Relaxed structures from a DFT study of N on C's site at the Si core of the basal 90° Shockley partial in SiC (P63mc)

They can include metastable forms and reference structures, such as a clean host or a free molecule. Learned potentials proposed many of the starting structures, and made any amorphous part.

The defect in the dipole's cell (C447NSi448, charge -1), relaxed in r2SCAN:
896
Lattice="19.5527 -20.1928 -1.5565 17.7566 20.1928 1.5522 0 0 12.3107" pbc="T T T"
Si 8.971 -2.387 -0.185
C 8.886 -5.505 -0.062
C 26.448 -2.86 -0.059
C 17.59 -17.958 -0.007
Si 19.377 -17.339 -0.005
C 19.463 -15.446 -0.008
Si 15.957 -14.774 -0.005
Si 21.249 -14.824 -0.011
C 15.981 -12.888 -0.008
C 21.287 -12.923 -0.015
Si 14.212 -12.267 -0.007
Si 19.516 -12.287 -0.012
Si 24.854 -12.313 -0.024
C 14.206 -10.394 -0.01
C 19.52 -10.396 -0.013
C 24.862 -10.406 -0.021
Si 12.428 -9.789 -0.01
Si 17.742 -9.762 -0.011
Si 23.076 -9.768 -0.018
Si 28.431 -9.761 -0.025
C 12.409 -7.914 -0.017
C 17.715 -7.871 -0.011
C 23.057 -7.868 -0.018
C 28.436 -7.837 -0.024
Si 8.88 -7.356 -0.033
Si 14.168 -7.281 -0.011
Si 19.484 -7.243 -0.013
Si 24.836 -7.228 -0.02
Si 30.222 -7.191 -0.025
C 14.125 -5.403 -0.009
C 19.427 -5.354 -0.013
C 24.786 -5.343 -0.022
C 30.241 -5.271 -0.028
Si 10.641 -4.887 -0.018
Si 5.405 -4.815 -0.02
Si 15.87 -4.747 -0.008
Si 21.192 -4.712 -0.018
Si 26.572 -4.7 -0.036
Si 32.06 -4.67 -0.017
C 10.65 -3.056 -0.009
C 5.488 -2.928 -0.018
C 15.77 -2.856 -0.002
C 21.075 -2.818 -0.021
C 32.136 -2.762 -0.016
Si 13.986 -2.253 0.002
Si 3.787 -2.24 0.011
Si 19.262 -2.201 -0.011
Si 24.624 -2.162 -0.028
Si 30.326 -2.073 -0.021
C 13.784 -0.365 0.026
C 19.056 -0.315 -0.005
C 36.012 -0.299 0.001
C 4.056 -0.347 0.073
Si 5.933 0.242 0.123
Si 11.991 0.229 0.07
Si 27.264 0.204 0.568
Si 9.406 0.204 1.201
C 8.069 -3.03 1.363
Si 27.453 -2.078 1.37
Si 25.134 0.485 1.444
C 8.97 2.095 1.412
C 20.239 -17.978 1.537
C 22.125 -15.467 1.53
C 16.821 -15.42 1.534
Si 23.923 -14.853 1.52
Si 18.594 -14.803 1.531
C 13.333 -12.865 1.535
C 18.629 -12.907 1.528
C 23.955 -12.943 1.518
Si 16.863 -12.272 1.53
Si 22.18 -12.299 1.524
C 11.549 -10.406 1.531
C 16.861 -10.391 1.529
C 22.187 -10.401 1.525
C 27.538 -10.412 1.514
Si 9.771 -9.809 1.528
Si 15.084 -9.772 1.53
Si 20.406 -9.764 1.526
Si 25.757 -9.76 1.518
C 9.762 -7.943 1.514
C 15.06 -7.889 1.527
C 20.383 -7.866 1.527
C 25.753 -7.844 1.518
Si 11.526 -7.325 1.528
Si 16.82 -7.254 1.528
Si 22.159 -7.233 1.522
Si 27.539 -7.189 1.518
C 6.253 -5.458 1.516
C 11.505 -5.463 1.53
C 16.767 -5.37 1.53
C 22.104 -5.341 1.522
C 27.53 -5.278 1.511
Si 8.026 -4.879 1.458
Si 13.238 -4.786 1.529
Si 18.521 -4.726 1.528
Si 23.879 -4.693 1.516
Si 29.339 -4.606 1.511
C 2.885 -2.872 1.542
C 13.164 -2.895 1.54
C 18.407 -2.834 1.53
C 23.759 -2.799 1.515
C 29.364 -2.686 1.505
Si 6.37 -2.36 1.527
Si 11.393 -2.311 1.526
Si 16.608 -2.216 1.539
Si 21.934 -2.183 1.522
Si 33.099 -2.159 1.527
C 21.695 -0.3 1.527
C 33.361 -0.266 1.514
Si 19.9 0.324 1.537
Si 35.162 0.344 1.531
C 14.384 2.179 1.549
C 19.731 2.217 1.542
Si 5.185 2.795 1.544
Si 10.755 2.758 1.513
Si 16.158 2.822 1.545
Si 21.481 2.856 1.542
C 5.252 4.695 1.534
C 10.69 4.66 1.528
C 16.07 4.713 1.542
C 21.402 4.744 1.548
Si 7.059 5.307 1.506
Si 12.472 5.318 1.537
Si 17.842 5.354 1.543
C 7.079 7.227 1.521
C 12.445 7.228 1.537
C 17.799 7.25 1.544
Si 10.656 7.857 1.533
Si 16.014 7.872 1.542
Si 21.345 7.881 1.547
C 10.657 9.773 1.535
C 16.005 9.767 1.541
C 21.329 9.761 1.544
C 26.643 9.774 1.543
Si 14.227 10.408 1.539
Si 19.558 10.394 1.543
Si 24.867 10.378 1.543
C 24.863 12.248 1.537
C 14.246 12.315 1.541
C 19.569 12.286 1.543
Si 16.034 12.934 1.543
Si 21.345 12.896 1.542
C 16.088 14.829 1.547
C 21.386 14.779 1.543
Si 17.885 15.452 1.548
C 11.155 -0.42 1.591
C 1.346 -0.316 1.554
C 16.391 -0.33 1.556
Si 3.152 0.302 1.569
Si 14.572 0.285 1.581
Si 30.007 0.528 1.605
C 3.358 2.193 1.552
C 24.94 2.348 1.561
C 30.153 2.381 1.581
Si 26.707 2.933 1.604
Si 31.9 2.944 1.557
C 26.68 4.818 1.582
C 31.949 4.818 1.554
Si 23.157 5.392 1.556
Si 28.432 5.454 1.557
C 23.121 7.275 1.552
C 28.429 7.323 1.55
Si 26.654 7.91 1.554
C 17.999 17.348 1.556
Si 16.247 17.999 1.554
C 6.745 -0.525 1.759
N 28.39 0.146 1.975
C 8.277 -0.528 2.471
Si 8.806 -2.359 2.906
Si 8.88 -7.342 3.048
C 8.875 -5.481 3.021
Si 26.606 -4.606 3.035
C 26.537 -2.67 3.011
Si 24.663 -2.127 3.028
Si 30.36 -2.063 3.044
C 24.384 -0.249 3.016
Si 7.944 2.719 2.97
C 7.957 4.641 3.023
C 17.59 -17.958 3.076
Si 19.376 -17.338 3.075
C 19.461 -15.445 3.071
Si 15.962 -14.77 3.074
Si 21.247 -14.823 3.068
C 15.984 -12.886 3.071
C 21.285 -12.922 3.064
Si 14.213 -12.269 3.075
Si 19.514 -12.286 3.068
Si 24.856 -12.313 3.054
C 14.208 -10.397 3.071
C 19.519 -10.395 3.067
C 24.865 -10.404 3.058
Si 12.431 -9.792 3.069
Si 17.741 -9.763 3.069
Si 23.082 -9.759 3.061
Si 28.43 -9.757 3.054
C 12.415 -7.924 3.062
C 17.715 -7.872 3.068
C 23.07 -7.85 3.06
C 28.435 -7.83 3.058
Si 14.17 -7.281 3.065
Si 19.484 -7.242 3.066
Si 24.853 -7.201 3.055
Si 30.222 -7.187 3.058
C 14.128 -5.404 3.064
C 19.427 -5.354 3.067
C 24.82 -5.295 3.053
C 30.24 -5.264 3.059
Si 5.406 -4.82 3.066
Si 10.614 -4.832 3.05
Si 15.87 -4.745 3.069
Si 21.192 -4.712 3.062
Si 32.066 -4.675 3.061
C 5.493 -2.942 3.073
C 10.572 -2.936 3.056
C 15.766 -2.852 3.075
C 21.072 -2.82 3.063
C 32.151 -2.78 3.067
Si 3.782 -2.249 3.081
Si 13.977 -2.247 3.084
Si 19.261 -2.201 3.069
C 3.973 -0.351 3.111
C 13.699 -0.364 3.139
C 19.046 -0.316 3.07
C 36.004 -0.297 3.08
C 30.85 -0.208 3.064
Si 5.766 0.239 3.146
Si 0.505 0.323 3.096
Si 17.25 0.311 3.084
Si 22.554 0.351 3.05
Si 32.585 0.383 3.076
C 6.072 2.129 3.067
C 11.664 2.121 3.085
C 17.073 2.204 3.081
C 22.363 2.241 3.084
C 32.738 2.279 3.092
Si 2.492 2.83 3.094
Si 13.456 2.784 3.088
Si 18.832 2.841 3.079
Si 24.09 2.914 3.099
Si 34.504 2.883 3.087
Si 29.306 3.038 3.117
C 13.379 4.683 3.079
C 18.745 4.729 3.082
C 24.039 4.79 3.105
C 29.316 4.883 3.101
Si 9.761 5.28 3.062
Si 15.16 5.337 3.081
Si 20.507 5.369 3.085
Si 25.794 5.431 3.11
Si 31.085 5.457 3.092
C 9.759 7.208 3.07
C 15.123 7.241 3.08
C 20.465 7.259 3.085
C 25.774 7.304 3.096
Si 7.979 7.863 3.064
Si 13.333 7.865 3.078
Si 18.685 7.876 3.082
Si 23.998 7.895 3.09
Si 29.312 7.922 3.089
C 13.33 9.772 3.078
C 18.671 9.765 3.082
C 23.983 9.765 3.083
Si 11.549 10.427 3.074
Si 16.897 10.401 3.08
Si 22.211 10.386 3.083
C 16.915 12.3 3.081
C 22.215 12.267 3.081
C 11.562 12.352 3.074
Si 18.696 12.918 3.083
Si 23.988 12.865 3.075
Si 13.358 12.963 3.076
C 18.749 14.808 3.085
C 13.399 14.864 3.077
Si 20.534 15.426 3.085
Si 15.21 15.475 3.084
C 15.316 17.374 3.088
Si 18.907 17.98 3.096
Si 11.821 0.22 3.186
C 27.55 2.436 3.205
Si 27.962 0.669 3.556
Si 8.339 0.213 4.293
C 8.055 -3.008 4.496
Si 30.017 0.571 4.542
C 8.798 2.081 4.501
C 20.239 -17.978 4.612
C 22.125 -15.465 4.604
C 16.814 -15.428 4.613
Si 23.923 -14.851 4.595
Si 18.59 -14.807 4.611
C 13.326 -12.881 4.613
C 18.627 -12.91 4.607
C 23.955 -12.941 4.593
Si 16.86 -12.276 4.611
Si 22.18 -12.296 4.6
C 11.55 -10.406 4.609
C 16.86 -10.393 4.609
C 22.189 -10.396 4.601
C 27.537 -10.411 4.59
Si 9.771 -9.81 4.604
Si 15.084 -9.77 4.609
Si 20.408 -9.761 4.604
Si 25.759 -9.753 4.594
C 9.763 -7.946 4.587
C 15.059 -7.887 4.606
C 20.388 -7.861 4.604
C 25.756 -7.831 4.595
Si 11.525 -7.323 4.592
Si 16.82 -7.254 4.606
Si 22.165 -7.225 4.6
Si 27.539 -7.169 4.593
C 6.254 -5.464 4.598
C 11.503 -5.457 4.583
C 16.766 -5.369 4.607
C 22.117 -5.33 4.6
C 27.525 -5.234 4.594
Si 8.017 -4.87 4.557
Si 13.244 -4.797 4.603
Si 18.521 -4.726 4.606
Si 23.895 -4.672 4.592
Si 29.328 -4.585 4.589
C 2.888 -2.866 4.622
C 13.178 -2.916 4.612
C 18.406 -2.833 4.609
C 23.794 -2.774 4.587
C 29.325 -2.608 4.59
Si 11.412 -2.364 4.626
Si 6.374 -2.301 4.609
Si 16.609 -2.216 4.614
Si 21.944 -2.177 4.596
Si 33.113 -2.163 4.602
Si 27.372 -2.047 4.607
C 1.361 -0.317 4.644
C 16.405 -0.33 4.622
C 21.687 -0.296 4.581
C 33.378 -0.272 4.625
Si 14.597 0.288 4.639
Si 19.893 0.325 4.602
Si 35.169 0.343 4.627
Si 25.122 0.387 4.595
C 3.372 2.187 4.636
C 14.4 2.181 4.622
C 19.725 2.218 4.617
C 24.967 2.288 4.64
C 30.175 2.427 4.648
Si 10.686 2.686 4.597
Si 5.205 2.781 4.628
Si 16.166 2.825 4.62
Si 21.472 2.86 4.618
Si 31.917 2.958 4.633
C 10.657 4.62 4.607
C 5.26 4.685 4.614
C 16.075 4.715 4.619
C 21.399 4.747 4.625
C 31.957 4.829 4.63
Si 7.066 5.294 4.585
Si 12.455 5.298 4.614
Si 17.845 5.355 4.621
Si 23.15 5.407 4.632
Si 28.43 5.46 4.646
C 7.082 7.22 4.599
C 12.436 7.218 4.614
C 17.801 7.251 4.621
C 23.118 7.285 4.629
C 28.429 7.327 4.633
Si 10.653 7.858 4.609
Si 16.015 7.872 4.619
Si 21.343 7.885 4.625
Si 26.651 7.911 4.634
C 10.656 9.776 4.61
C 16.005 9.768 4.618
C 21.327 9.764 4.622
C 26.642 9.774 4.621
Si 14.227 10.411 4.615
Si 19.556 10.395 4.621
Si 24.867 10.381 4.621
C 14.246 12.318 4.615
C 19.568 12.286 4.621
C 24.864 12.253 4.614
Si 16.035 12.935 4.619
Si 21.343 12.895 4.62
C 16.088 14.829 4.621
C 21.385 14.777 4.622
Si 17.885 15.453 4.625
C 17.999 17.351 4.632
Si 16.246 18 4.629
C 6.594 -0.404 4.688
Si 3.18 0.297 4.669
Si 26.671 3.002 4.702
C 26.664 4.856 4.671
C 11.024 -0.534 4.836
C 26.899 -0.216 4.778
C 9.481 -0.555 5.513
Si 8.971 -2.387 5.971
C 19.462 -15.448 6.149
Si 21.248 -14.824 6.145
C 15.973 -12.9 6.148
C 21.286 -12.922 6.141
Si 19.514 -12.287 6.144
Si 24.854 -12.311 6.131
C 14.205 -10.397 6.147
C 19.52 -10.395 6.143
C 24.864 -10.401 6.133
Si 12.428 -9.789 6.147
Si 17.742 -9.763 6.145
Si 23.083 -9.756 6.138
Si 28.431 -9.758 6.128
C 12.409 -7.914 6.139
C 17.717 -7.871 6.145
C 23.072 -7.847 6.138
C 28.437 -7.83 6.128
Si 8.88 -7.356 6.123
Si 14.168 -7.28 6.145
Si 19.486 -7.24 6.143
Si 24.855 -7.198 6.135
Si 30.228 -7.197 6.124
C 8.886 -5.506 6.094
C 14.125 -5.403 6.146
C 19.429 -5.351 6.143
C 24.823 -5.289 6.136
C 30.253 -5.281 6.117
Si 10.64 -4.888 6.137
Si 5.405 -4.815 6.135
Si 15.869 -4.746 6.147
Si 21.196 -4.708 6.138
Si 32.073 -4.68 6.134
C 10.65 -3.056 6.146
C 5.488 -2.928 6.137
C 21.077 -2.814 6.137
C 32.159 -2.777 6.134
Si 19.262 -2.199 6.146
Si 24.639 -2.119 6.148
Si 30.37 -2.096 6.12
C 24.238 -0.263 6.101
C 30.678 -0.208 6.12
Si 22.494 0.345 6.128
Si 32.515 0.378 6.146
C 11.691 2.122 6.14
Si 7.955 2.722 6.089
C 7.961 4.644 6.123
Si 9.762 5.284 6.141
C 9.76 7.212 6.147
Si 7.978 7.864 6.14
Si 11.552 10.423 6.149
C 11.567 12.342 6.147
C 17.589 -17.961 6.151
Si 19.377 -17.341 6.152
Si 15.944 -14.791 6.151
Si 14.207 -12.271 6.15
Si 26.613 -4.611 6.155
C 15.769 -2.855 6.153
C 26.56 -2.678 6.195
Si 13.986 -2.253 6.157
Si 3.787 -2.24 6.167
C 13.784 -0.365 6.182
C 4.055 -0.347 6.228
C 19.053 -0.313 6.152
C 36.017 -0.301 6.159
Si 11.991 0.229 6.225
Si 0.502 0.323 6.173
Si 17.243 0.311 6.165
C 6.102 2.138 6.184
C 17.071 2.204 6.162
C 22.351 2.242 6.155
C 32.716 2.266 6.171
C 27.523 2.36 6.243
Si 2.49 2.833 6.17
Si 13.468 2.796 6.152
Si 18.832 2.839 6.16
Si 24.074 2.928 6.162
Si 34.493 2.873 6.168
Si 29.278 2.959 6.193
C 13.384 4.69 6.154
C 18.745 4.728 6.161
C 24.033 4.8 6.169
C 29.299 4.832 6.183
Si 15.163 5.34 6.156
Si 20.508 5.368 6.165
Si 25.785 5.447 6.199
Si 31.069 5.433 6.169
C 15.124 7.242 6.156
C 20.465 7.259 6.164
C 25.769 7.314 6.18
Si 13.335 7.864 6.152
Si 18.686 7.876 6.161
Si 23.995 7.899 6.17
Si 29.312 7.924 6.169
C 13.331 9.77 6.152
C 18.671 9.765 6.16
C 23.982 9.768 6.161
Si 16.897 10.401 6.158
Si 22.21 10.387 6.161
C 16.914 12.3 6.158
C 22.214 12.268 6.159
Si 18.696 12.919 6.16
Si 23.988 12.862 6.155
Si 13.361 12.959 6.153
C 18.749 14.809 6.162
C 13.406 14.859 6.154
Si 20.535 15.429 6.163
Si 15.214 15.473 6.16
C 15.325 17.37 6.166
Si 18.909 17.98 6.175
Si 5.932 0.242 6.278
Si 27.175 0.537 6.525
Si 9.406 0.204 7.357
C 8.069 -3.03 7.518
Si 8.026 -4.879 7.614
Si 25.084 0.525 7.564
C 8.97 2.095 7.567
C 20.238 -17.98 7.693
C 22.125 -15.468 7.684
C 16.812 -15.428 7.688
Si 23.923 -14.853 7.675
Si 18.589 -14.807 7.685
C 13.328 -12.878 7.689
C 18.626 -12.911 7.682
C 23.955 -12.942 7.672
Si 16.859 -12.278 7.685
Si 22.18 -12.297 7.678
C 11.549 -10.409 7.687
C 16.86 -10.395 7.683
C 22.189 -10.397 7.677
C 27.538 -10.412 7.666
Si 9.772 -9.81 7.685
Si 15.084 -9.773 7.685
Si 20.407 -9.762 7.681
Si 25.759 -9.756 7.671
C 9.762 -7.944 7.67
C 15.06 -7.89 7.682
C 20.387 -7.863 7.681
C 25.758 -7.837 7.672
Si 11.526 -7.325 7.684
Si 16.82 -7.254 7.683
Si 22.163 -7.228 7.678
Si 27.545 -7.189 7.671
C 6.253 -5.459 7.672
C 11.505 -5.463 7.685
C 16.766 -5.37 7.684
C 22.111 -5.334 7.677
C 27.551 -5.272 7.672
Si 13.238 -4.786 7.684
Si 18.521 -4.726 7.682
Si 23.886 -4.679 7.674
Si 29.377 -4.651 7.672
C 2.885 -2.872 7.698
C 13.164 -2.895 7.696
C 18.404 -2.833 7.684
C 23.767 -2.787 7.671
C 29.45 -2.756 7.675
Si 6.37 -2.36 7.682
Si 11.393 -2.311 7.681
Si 16.607 -2.216 7.694
Si 21.935 -2.179 7.679
Si 33.11 -2.167 7.684
Si 27.653 -2.092 7.728
C 11.155 -0.42 7.747
C 1.346 -0.317 7.711
C 16.392 -0.33 7.713
C 21.694 -0.296 7.685
C 33.37 -0.276 7.676
Si 3.153 0.301 7.726
Si 14.572 0.286 7.737
Si 19.898 0.325 7.695
Si 35.166 0.339 7.691
Si 29.931 0.4 7.704
C 3.358 2.192 7.708
C 14.385 2.179 7.704
C 19.73 2.218 7.699
C 30.092 2.295 7.729
C 24.919 2.379 7.714
Si 5.186 2.795 7.699
Si 10.755 2.758 7.669
Si 16.158 2.822 7.701
Si 21.479 2.859 7.701
Si 31.865 2.899 7.711
C 5.253 4.695 7.689
C 10.69 4.661 7.683
C 16.071 4.713 7.697
C 21.401 4.745 7.706
C 26.671 4.843 7.744
C 31.927 4.787 7.707
Si 7.059 5.307 7.66
Si 12.472 5.318 7.692
Si 17.843 5.354 7.699
Si 23.155 5.396 7.717
Si 28.43 5.459 7.718
C 7.079 7.228 7.676
C 12.445 7.229 7.692
C 17.799 7.25 7.699
C 23.121 7.278 7.71
C 28.428 7.325 7.707
Si 10.655 7.858 7.687
Si 16.014 7.872 7.697
Si 21.345 7.882 7.704
Si 26.652 7.912 7.716
C 10.657 9.776 7.688
C 16.005 9.767 7.696
C 21.328 9.762 7.7
C 26.643 9.775 7.701
Si 14.227 10.408 7.693
Si 19.557 10.394 7.699
Si 24.866 10.379 7.7
C 24.863 12.248 7.693
C 14.246 12.315 7.693
C 19.569 12.286 7.699
Si 16.035 12.934 7.697
Si 21.344 12.896 7.698
C 16.089 14.828 7.699
C 21.385 14.779 7.699
Si 17.885 15.451 7.703
C 18 17.347 7.71
Si 16.249 17.998 7.707
Si 26.672 2.983 7.779
C 6.745 -0.525 7.914
C 28.162 -0.24 7.891
C 8.277 -0.528 8.626
Si 8.806 -2.359 9.061
Si 7.944 2.719 9.126
C 17.583 -17.96 9.227
Si 19.372 -17.34 9.228
C 19.459 -15.447 9.224
Si 15.955 -14.776 9.229
Si 21.245 -14.824 9.221
C 15.981 -12.891 9.226
C 21.284 -12.923 9.216
Si 14.21 -12.274 9.229
Si 19.513 -12.287 9.22
Si 24.856 -12.315 9.208
C 14.207 -10.4 9.225
C 19.519 -10.396 9.219
C 24.865 -10.406 9.21
Si 12.431 -9.794 9.224
Si 17.741 -9.764 9.221
Si 23.082 -9.761 9.215
Si 28.432 -9.764 9.206
C 12.415 -7.925 9.217
C 17.715 -7.873 9.221
C 23.069 -7.853 9.216
C 28.44 -7.844 9.207
Si 8.88 -7.343 9.203
Si 14.17 -7.282 9.219
Si 19.483 -7.242 9.22
Si 24.853 -7.207 9.213
Si 30.228 -7.202 9.218
C 8.875 -5.481 9.177
C 14.128 -5.405 9.219
C 19.425 -5.354 9.22
C 24.821 -5.302 9.208
C 30.254 -5.287 9.225
Si 5.405 -4.821 9.221
Si 10.614 -4.832 9.205
Si 15.869 -4.745 9.224
Si 21.19 -4.712 9.216
Si 32.077 -4.69 9.222
Si 26.613 -4.634 9.2
C 5.493 -2.942 9.229
C 10.572 -2.936 9.211
C 15.765 -2.852 9.231
C 21.067 -2.82 9.213
C 32.173 -2.796 9.232
C 26.558 -2.709 9.176
Si 3.782 -2.25 9.237
Si 13.977 -2.247 9.239
Si 19.258 -2.201 9.223
Si 24.674 -2.129 9.181
Si 30.395 -2.107 9.226
C 19.049 -0.316 9.229
C 36.002 -0.299 9.241
C 24.411 -0.245 9.162
C 30.816 -0.243 9.199
Si 17.251 0.311 9.241
Si 22.566 0.351 9.207
Si 32.559 0.367 9.223
C 6.072 2.129 9.222
C 11.664 2.121 9.24
C 17.074 2.204 9.237
C 22.364 2.24 9.242
C 32.718 2.262 9.243
Si 2.492 2.829 9.25
Si 13.456 2.784 9.243
Si 18.833 2.84 9.236
Si 34.49 2.874 9.239
C 7.957 4.641 9.178
C 13.38 4.683 9.234
C 18.745 4.728 9.238
C 29.305 4.852 9.25
Si 9.761 5.28 9.217
Si 15.16 5.336 9.237
Si 20.507 5.368 9.243
Si 31.073 5.438 9.247
C 9.76 7.209 9.225
C 15.123 7.24 9.236
C 20.465 7.259 9.242
Si 7.979 7.863 9.218
Si 13.334 7.864 9.233
Si 18.685 7.876 9.238
Si 23.998 7.894 9.25
Si 29.311 7.918 9.246
C 13.331 9.771 9.233
C 18.671 9.765 9.237
C 23.984 9.764 9.24
Si 11.551 10.424 9.228
Si 16.897 10.401 9.236
Si 22.212 10.385 9.239
C 11.564 12.347 9.227
C 16.914 12.3 9.236
C 22.215 12.267 9.236
Si 18.695 12.918 9.238
Si 23.988 12.865 9.231
Si 13.36 12.958 9.231
C 18.748 14.808 9.241
C 13.405 14.857 9.233
Si 20.534 15.426 9.24
Si 15.214 15.472 9.239
C 15.323 17.369 9.244
C 3.973 -0.352 9.267
C 13.698 -0.365 9.294
Si 5.766 0.239 9.302
Si 11.821 0.22 9.342
Si 0.504 0.322 9.255
C 27.536 2.364 9.32
Si 24.089 2.915 9.272
Si 29.28 2.995 9.266
C 24.038 4.791 9.267
Si 25.795 5.425 9.285
C 25.774 7.3 9.259
Si 18.906 17.979 9.251
Si 27.866 0.543 9.621
Si 8.339 0.213 10.448
Si 23.923 -14.851 10.75
C 23.955 -12.942 10.748
C 27.538 -10.414 10.745
Si 25.757 -9.762 10.749
C 9.763 -7.946 10.742
Si 11.525 -7.323 10.747
Si 27.542 -7.197 10.743
C 11.503 -5.457 10.738
C 27.531 -5.287 10.738
Si 8.017 -4.87 10.712
Si 23.886 -4.687 10.745
C 8.055 -3.008 10.652
C 23.775 -2.785 10.724
C 29.315 -2.631 10.748
Si 21.939 -2.182 10.744
C 21.704 -0.3 10.74
Si 29.957 0.555 10.657
C 8.798 2.081 10.657
Si 7.067 5.293 10.74
C 20.237 -17.977 10.766
C 22.124 -15.465 10.758
C 16.815 -15.426 10.767
Si 18.591 -14.806 10.764
C 13.327 -12.881 10.768
C 18.628 -12.91 10.761
Si 16.862 -12.274 10.763
Si 22.179 -12.299 10.754
C 11.55 -10.409 10.763
C 16.861 -10.392 10.762
C 22.187 -10.402 10.753
Si 9.772 -9.811 10.759
Si 15.084 -9.77 10.762
Si 20.406 -9.764 10.758
C 15.059 -7.887 10.76
C 20.384 -7.865 10.757
C 25.753 -7.846 10.75
Si 16.82 -7.254 10.761
Si 22.16 -7.232 10.755
C 6.254 -5.465 10.753
C 16.765 -5.37 10.762
C 22.108 -5.337 10.752
Si 13.244 -4.797 10.758
Si 18.52 -4.727 10.76
Si 29.324 -4.604 10.75
C 2.888 -2.867 10.778
C 13.178 -2.917 10.767
C 18.405 -2.835 10.763
Si 11.412 -2.364 10.781
Si 6.374 -2.301 10.765
Si 16.608 -2.217 10.77
Si 33.11 -2.165 10.769
Si 27.334 -2.103 10.787
C 6.594 -0.404 10.843
C 1.361 -0.317 10.801
C 16.405 -0.331 10.778
C 33.353 -0.272 10.78
Si 3.18 0.297 10.824
Si 14.597 0.288 10.795
Si 19.903 0.324 10.759
Si 35.155 0.342 10.782
Si 25.155 0.368 10.771
C 3.372 2.187 10.791
C 14.4 2.181 10.777
C 19.728 2.217 10.774
C 24.976 2.267 10.799
C 30.152 2.401 10.79
Si 10.686 2.685 10.752
Si 5.205 2.781 10.783
Si 16.166 2.825 10.776
Si 21.476 2.855 10.779
Si 31.897 2.944 10.785
C 10.657 4.62 10.763
C 5.26 4.685 10.769
C 16.075 4.715 10.774
C 21.4 4.744 10.782
C 26.677 4.804 10.826
C 31.948 4.817 10.783
Si 12.455 5.298 10.769
Si 17.845 5.355 10.777
Si 23.151 5.403 10.794
Si 28.431 5.439 10.803
C 7.082 7.219 10.754
C 12.437 7.217 10.77
C 17.8 7.251 10.777
C 23.118 7.281 10.787
C 28.428 7.313 10.787
Si 10.654 7.856 10.765
Si 16.015 7.872 10.774
Si 21.343 7.884 10.781
Si 26.654 7.906 10.792
C 10.658 9.773 10.766
C 16.005 9.768 10.774
C 21.327 9.763 10.778
C 26.643 9.77 10.777
Si 14.227 10.41 10.772
Si 19.557 10.394 10.777
Si 24.869 10.379 10.777
C 14.245 12.317 10.773
C 19.568 12.285 10.777
C 24.865 12.251 10.769
Si 16.035 12.934 10.775
Si 21.344 12.895 10.776
C 16.088 14.829 10.779
C 21.385 14.777 10.777
Si 17.885 15.452 10.781
C 17.998 17.351 10.789
Si 16.245 17.998 10.788
C 26.887 -0.282 10.948
Si 26.705 2.917 10.883
C 11.024 -0.534 10.991
C 9.481 -0.555 11.668
Si 7.955 2.722 12.245
C 24.272 -0.283 12.274
C 30.61 -0.178 12.285
Si 0.499 0.324 12.326
Si 17.244 0.31 12.319
Si 22.52 0.338 12.291
Si 32.487 0.388 12.299
C 6.102 2.139 12.339
C 11.691 2.122 12.296
C 17.072 2.203 12.317
C 22.361 2.235 12.313
C 32.714 2.274 12.322
Si 2.489 2.833 12.324
Si 13.468 2.795 12.307
Si 18.832 2.838 12.315
Si 24.092 2.908 12.324
Si 34.492 2.875 12.319
C 7.961 4.644 12.278
C 13.384 4.689 12.309
C 18.744 4.727 12.316
C 24.039 4.786 12.325
C 29.304 4.824 12.336
Si 9.762 5.284 12.297
Si 15.163 5.34 12.311
Si 20.507 5.367 12.32
Si 31.07 5.431 12.325
C 9.761 7.21 12.302
C 15.124 7.242 12.312
C 20.465 7.258 12.319
C 25.774 7.298 12.331
Si 7.979 7.862 12.296
Si 13.335 7.863 12.308
Si 18.685 7.876 12.316
Si 23.999 7.893 12.325
Si 29.312 7.919 12.322
C 13.332 9.769 12.309
C 18.671 9.764 12.315
C 23.984 9.763 12.316
Si 11.552 10.42 12.308
Si 16.897 10.401 12.314
Si 22.212 10.385 12.316
C 11.567 12.339 12.31
C 16.914 12.3 12.314
C 22.215 12.266 12.314
Si 18.696 12.919 12.316
Si 23.989 12.862 12.31
Si 13.361 12.958 12.314
C 18.748 14.809 12.319
C 13.406 14.857 12.319
Si 20.535 15.428 12.319
Si 15.213 15.473 12.319
C 15.323 17.371 12.326
Si 18.909 17.98 12.332
C 27.56 2.241 12.417
Si 29.271 2.938 12.353
Si 25.797 5.421 12.351
